Computed properties of BeAu2I3Br (Cm)

This crystal was derived from BeAg2I4 (I-42m; itself a constructed crystal) by replacing 25% of the I by Br in an ordered pattern, then replacing Ag by Au.

How was it computed?
The geometry is from PBEsol (our DFT code, 420 eV cutoff) under symmetry constraints. Single-point runs followed with the hybrid HSE06 (our DFT code). Values from the machine-learned potential SevenNet-l3i5 follow a separate relaxation.

Computing times, on virtual CPUs of a shared AMD EPYC server
Method | k-points | One run
PBEsol (our DFT code) | 6×6×6 | 70 s on 1 CPU
r2SCAN (our DFT code) | 6×6×6 | 75 s on 1 CPU
mTASK (VASP) | 6×6×6 | not given
PBE0 (our DFT code) | 3×3×3 | 74 s on 1 CPU
HSE06 (our DFT code) | 3×3×3 | 61 s on 1 CPU
SevenNet-l3i5 | n/a | under 1 s on 1 CPU
One run is the wall time to compute the 7-atom cell from scratch, at fixed geometry with those k-points, plus any analysis of its bands, orbitals and charges, which differs between methods.

Spin-orbit coupling is left out of the properties listed below, though the crystal holds I. The formation energy's elemental references include the Br2 molecule and the I2 molecule. A review of the runs doubts the band gap and volume per atom from r2SCAN (our DFT code), as this method may have relaxed the cell to another structure than the given one.

What does the calculation predict?
Property | PBEsol | HSE06 | SevenNet-l3i5
Band gap (eV) | 1.21 | 2.25 | n/a
Formation energy (eV/atom) | −0.386 | n/a | −0.397
Volume per atom (Å³) | 31.56 | n/a | 37.38
Bulk modulus (GPa) | n/a | n/a | 7

In PBEsol the gap is direct; the valence edge is mainly I p and Au d. PBE0 typically makes a semiconductor's gap 0.5 eV too wide. The hybrid PBE0 in our DFT code disagrees on the band gap, giving 2.92 eV.

What is known of its stability?
At 0 K, PBEsol finds almost no stiffness against one strain.

Where are the atoms?
The crystal is monoclinic (Cm). Its primitive cell in JSON:
{"lattice_angstrom": [[-3.2256, 3.2256, 5.9213], [3.1908, -3.1908, 5.8965], [2.9311, 2.8962, -5.9089]], "species": ["Be", "Au", "Au", "Br", "I", "I", "I"], "fractional": [[0.9959, 0.0096, 0.0], [0.3245, 0.8504, 0.6365], [0.688, 0.2139, 0.3635], [0.9278, 0.2997, 0.0], [0.628, 0.6498, 0.5125], [0.3202, 0.8394, 0.0], [0.1155, 0.1373, 0.4875]]}